Relaxed structures: YHCl2

A uniaxial stress strained YHCl2 along [1-100]. Positive strain is tensile. Indices refer to the conventional cell of the ordered crystal (P63/mmc). The atoms and the rest of the lattice relaxed, so that the only stress is the imposed one.

YHCl2 (P63/mmc), relaxed in r2SCAN+D3(BJ):
{"group": "P6_3/mmc", "cell": {"a": 3.728, "c": 12.99}, "sites": [["Cl", "4f", "1/3", "2/3", 0.6152], ["H", "2c", "1/3", "2/3", 0.25], ["Y", "2b", 0, 0, 0.25]]}

YHCl2 (P63/mmc), relaxed in HSE06+D3(BJ):
{"group": "P6_3/mmc", "cell": {"a": 3.702, "c": 12.672}, "sites": [["Cl", "4f", "1/3", "2/3", 0.613], ["H", "2c", "1/3", "2/3", 0.25], ["Y", "2b", 0, 0, 0.25]]}

YHCl2 (P63/mmc), -0.5% uniaxial strain along [1-100], relaxed in r2SCAN+D3(BJ):
{"group": "Cmcm", "cell": {"a": 3.732, "b": 6.425, "c": 13.003}, "sites": [["Cl", "8f", 0, 0.3336, 0.1152], ["H", "4c", 0, 0.3332, 0.75], ["Y", "4c", 0, 0.0003, 0.25]]}

YHCl2 (P63/mmc), -0.5% uniaxial strain along [1-100], relaxed in rVV10:
{"group": "Cmcm", "cell": {"a": 3.765, "b": 6.481, "c": 12.875}, "sites": [["Cl", "8f", 0, 0.333, 0.1123], ["H", "4c", 0, 0.3338, 0.75], ["Y", "4c", 0, 0.0002, 0.75]]}

YHCl2 (P63/mmc), -0.5% uniaxial strain along [1-100], relaxed in HSE06+D3(BJ):
{"group": "Cmcm", "cell": {"a": 3.706, "b": 6.38, "c": 12.685}, "sites": [["Cl", "8f", 0, 0.3327, 0.113], ["H", "4c", 0, 0.3341, 0.75], ["Y", "4c", 0, 0.0005, 0.75]]}

YHCl2 (P63/mmc), +0.5% uniaxial strain along [1-100], relaxed in r2SCAN+D3(BJ):
{"group": "Cmcm", "cell": {"a": 3.724, "b": 6.489, "c": 12.977}, "sites": [["Cl", "8f", 0, 0.3344, 0.6153], ["H", "4c", 0, 0.3322, 0.25], ["Y", "4c", 0, 0.001, 0.75]]}

YHCl2 (P63/mmc), +0.5% uniaxial strain along [1-100], relaxed in rVV10:
{"group": "Cmcm", "cell": {"a": 3.756, "b": 6.546, "c": 12.846}, "sites": [["Cl", "8f", 0, 0.3336, 0.6124], ["H", "4c", 0, 0.3329, 0.25], ["Y", "4c", 0, 0.0002, 0.75]]}

YHCl2 (P63/mmc), +0.5% uniaxial strain along [1-100], relaxed in HSE06+D3(BJ):
{"group": "Cmcm", "cell": {"a": 3.698, "b": 6.444, "c": 12.659}, "sites": [["Cl", "8f", 0, 0.3339, 0.6131], ["H", "4c", 0, 0.3326, 0.25], ["Y", "4c", 0, 0.0005, 0.75]]}

YHCl2 (P63/mmc), +1% uniaxial strain along [1-100], relaxed in r2SCAN+D3(BJ):
{"group": "Cmcm", "cell": {"a": 3.72, "b": 6.522, "c": 12.965}, "sites": [["Cl", "8f", 0, 0.3348, 0.6153], ["H", "4c", 0, 0.3317, 0.25], ["Y", "4c", 0, 0.0013, 0.75]]}

YHCl2 (P63/mmc), +1% uniaxial strain along [1-100], relaxed in rVV10:
{"group": "Cmcm", "cell": {"a": 3.752, "b": 6.579, "c": 12.832}, "sites": [["Cl", "8f", 0, 0.334, 0.6124], ["H", "4c", 0, 0.3326, 0.25], ["Y", "4c", 0, 0.0004, 0.75]]}

YHCl2 (P63/mmc), +1% uniaxial strain along [1-100], relaxed in HSE06+D3(BJ):
{"group": "Cmcm", "cell": {"a": 3.694, "b": 6.476, "c": 12.647}, "sites": [["Cl", "8f", 0, 0.3343, 0.6131], ["H", "4c", 0, 0.3321, 0.25], ["Y", "4c", 0, 0.0009, 0.75]]}

YHCl2 (P63/mmc), +1% uniaxial strain along [1-100], other dimensions held, relaxed in r2SCAN+D3(BJ):
{"group": "Cmcm", "cell": {"a": 3.728, "b": 6.522, "c": 12.989}, "sites": [["Cl", "8f", 0, 0.3351, 0.6156], ["H", "4c", 0, 0.3315, 0.25], ["Y", "4c", 0, 0.0016, 0.75]]}

YHCl2 (P63/mmc), +1% uniaxial strain along [1-100], other dimensions held, relaxed in rVV10:
{"group": "Cmcm", "cell": {"a": 3.761, "b": 6.579, "c": 12.86}, "sites": [["Cl", "8f", 0, 0.3338, 0.6127], ["H", "4c", 0, 0.3328, 0.25], ["Y", "4c", 0, 0.0003, 0.75]]}

YHCl2 (P63/mmc), +1% uniaxial strain along [1-100], other dimensions held, relaxed in HSE06+D3(BJ):
{"group": "Cmcm", "cell": {"a": 3.702, "b": 6.476, "c": 12.672}, "sites": [["Cl", "8f", 0, 0.3342, 0.6134], ["H", "4c", 0, 0.3323, 0.25], ["Y", "4c", 0, 0.0008, 0.75]]}
